Relaxed structures from a DFT study of Gd in place of Hf paired with a vacancy of O at the 180° domain wall on (010) in polar orthorhombic (Pca21) Hf0.5Zr0.5O2

They can include metastable forms and reference structures, such as a clean host or a free molecule. Learned potentials proposed many of the starting structures, and made any amorphous part.

The defect with the wall at one place (GdHf35O143Zr36, charge +1), relaxed in r2SCAN+rVV10:
215
Lattice="5.0629 5.2509 0 -5.0629 5.2509 0 -0.0001 0.0004 45.5355" pbc="T T T"
O 1.209 3.77 0.001
O -1.302 4.09 0.021
O 3.761 4.09 0.02
O -3.858 6.317 0.022
O 1.205 6.317 0.022
O 1.21 9.021 0.001
Hf -0.003 2.546 1.209
Zr -2.498 5.336 1.231
Zr 2.565 5.336 1.231
Hf -0.003 7.797 1.209
O 1.725 1.944 2.239
O 1.725 7.194 2.239
O -0.801 6.045 2.276
O 4.262 6.045 2.276
O -0.875 3.449 2.806
O -0.875 8.7 2.806
O -3.408 4.537 2.854
O 1.655 4.537 2.854
Zr -2.602 2.787 3.879
Zr 2.461 2.787 3.879
Hf -0.073 5.118 3.895
Hf -0.073 10.369 3.895
O -1.32 1.437 4.895
O -3.866 6.47 4.893
O 1.197 6.47 4.893
O -1.32 6.688 4.895
O 1.206 3.85 5.259
O -1.308 4.055 5.258
O 3.755 4.055 5.258
O 1.206 9.101 5.259
Hf -0.061 2.478 6.234
Zr -2.591 5.422 6.24
Zr 2.472 5.422 6.24
Hf -0.061 7.729 6.234
O 1.759 1.963 7.228
O 1.759 7.213 7.228
O -0.762 5.985 7.254
O 4.302 5.985 7.254
O -0.761 3.353 7.938
O -0.761 8.604 7.938
O -3.302 4.593 7.965
O 1.761 4.593 7.965
Zr -2.602 2.802 8.915
Zr 2.462 2.802 8.916
Hf -0.07 5.094 8.924
Hf -0.071 10.345 8.924
O 1.183 1.238 9.911
O -1.335 1.408 9.912
O 1.182 6.489 9.911
O -1.334 6.659 9.915
O 1.197 3.86 10.313
O -1.319 4.037 10.31
O 3.745 4.037 10.311
O 1.197 9.112 10.312
Hf -0.076 2.468 11.25
Zr -2.604 5.423 11.256
Zr 2.458 5.424 11.258
Hf -0.072 7.719 11.254
O 1.761 7.215 12.25
O 1.751 1.958 12.254
O -0.766 5.981 12.283
O 4.301 5.978 12.279
O -0.749 3.34 12.973
O -3.291 4.598 13.004
O 1.77 4.595 13.002
O -0.746 8.594 12.977
Zr -2.598 2.802 13.938
Zr 2.461 2.799 13.932
Hf -0.071 5.087 13.946
Hf -0.062 10.345 13.943
O -1.335 1.405 14.941
O 1.176 6.49 14.93
O -1.344 6.658 14.947
O 1.19 1.235 14.959
O 1.205 3.848 15.349
O -1.318 4.041 15.335
O 3.749 4.034 15.331
O 1.204 9.112 15.353
Hf -0.074 2.458 16.287
Zr -2.603 5.419 16.291
Zr 2.467 5.412 16.266
Hf -0.085 7.726 16.259
O -0.766 5.998 17.306
O 4.3 5.963 17.305
O 1.727 7.196 17.258
O 1.718 1.933 17.367
O -0.773 3.36 17.965
O 1.783 4.586 18.02
O -0.732 8.614 18.008
O -3.281 4.625 18.065
Zr -2.639 2.764 18.915
Hf -0.023 5.098 18.927
Zr 2.506 2.804 19.003
Hf -0.051 10.348 18.998
O -1.337 1.415 19.866
O 1.203 6.443 19.993
O -1.314 6.641 19.974
O -1.309 3.998 20.279
O -3.848 6.497 20.299
O 1.206 3.803 20.388
O 3.756 4.057 20.351
O 1.212 9.052 20.353
Hf -0.222 2.51 21.233
Zr -2.493 5.264 21.287
Zr 2.465 5.411 21.376
Hf -0.066 7.706 21.364
O 4.235 6.075 22.231
O -0.815 5.978 22.36
O 1.719 7.195 22.385
O -0.712 3.349 23.009
O 1.74 4.441 23.038
O -3.169 4.668 23.026
O -0.91 8.549 22.971
Zr -2.553 2.835 24.104
Hf -0.024 5.149 24.088
Gd -0.055 10.44 24.075
Zr 2.579 2.923 24.317
O 1.335 1.404 25.064
O 1.272 6.506 25.055
O -1.202 6.717 25.094
O -1.311 1.566 25.181
O -1.274 4.14 25.388
O 1.207 3.984 25.505
O 1.285 9.107 25.483
O 3.724 4.017 25.573
Hf -0.024 2.57 26.491
Zr -2.545 5.455 26.488
Zr 2.488 5.501 26.534
Hf 0.002 7.776 26.505
O -0.782 0.841 27.53
O 1.728 1.975 27.49
O -0.803 6.085 27.536
O 1.713 7.204 27.53
O -0.789 3.471 28.082
O -3.298 4.625 28.124
O -0.738 8.68 28.129
O 1.77 4.618 28.155
Zr -2.476 2.766 29.18
Zr 2.589 2.753 29.161
Hf 0.018 5.213 29.189
Hf 0.019 10.454 29.175
O -1.25 1.51 30.313
O 1.198 3.72 30.348
O -1.252 6.752 30.327
O -1.311 4.212 30.387
O 3.751 4.213 30.392
O -3.806 6.426 30.358
O 1.256 6.432 30.369
O 1.204 8.981 30.352
Hf -0.085 2.705 31.595
Zr -2.671 5.181 31.629
Zr 2.392 5.173 31.628
Hf -0.087 7.961 31.595
O -1.808 3.313 32.6
O -1.807 8.564 32.605
O 0.723 4.434 32.652
O 0.724 9.687 32.653
O 0.837 1.762 33.13
O 0.83 7.016 33.135
O -1.697 5.985 33.192
O 3.368 5.988 33.185
Hf -0.013 0.123 34.282
Hf -0.012 5.374 34.282
Zr -2.544 7.712 34.261
Zr 2.517 7.714 34.257
O 1.217 3.792 35.257
O -1.299 4.034 35.252
O 3.764 4.034 35.252
O 1.217 9.044 35.257
O -1.287 1.396 35.606
O -3.834 6.435 35.605
O 1.23 6.435 35.605
O -1.286 6.646 35.61
Hf -0.034 2.76 36.622
Zr -2.567 5.069 36.628
Zr 2.495 5.069 36.628
Hf -0.033 8.011 36.623
O -1.846 3.279 37.595
O 0.676 4.499 37.622
O -1.845 8.53 37.596
O 0.676 9.75 37.622
O 0.681 1.867 38.283
O -1.84 5.907 38.311
O 3.224 5.908 38.31
O 0.682 7.117 38.284
Hf -0.035 0.129 39.308
Hf -0.035 5.38 39.308
Zr -2.567 7.693 39.301
Zr 2.495 7.693 39.301
O 1.213 3.802 40.297
O -1.301 4.015 40.295
O 3.762 4.015 40.295
O 1.213 9.053 40.297
O -1.297 1.396 40.654
O -3.843 6.419 40.652
O 1.22 6.419 40.652
O -1.297 6.647 40.654
Hf -0.024 2.741 41.649
Hf -0.024 7.992 41.649
Zr -2.558 5.075 41.666
Zr 2.504 5.075 41.666
O -1.74 3.331 42.704
O -1.741 8.582 42.704
O 0.791 4.402 42.754
O 0.791 9.652 42.754
O 0.705 1.809 43.27
O -1.821 5.921 43.308
O 3.242 5.921 43.308
O 0.705 7.06 43.27
Zr 2.394 2.527 44.31
Hf -0.1 5.312 44.334
Hf 4.963 5.312 44.334
Zr 2.394 7.778 44.31
O -1.313 1.545 45.526
O -1.313 6.796 45.526
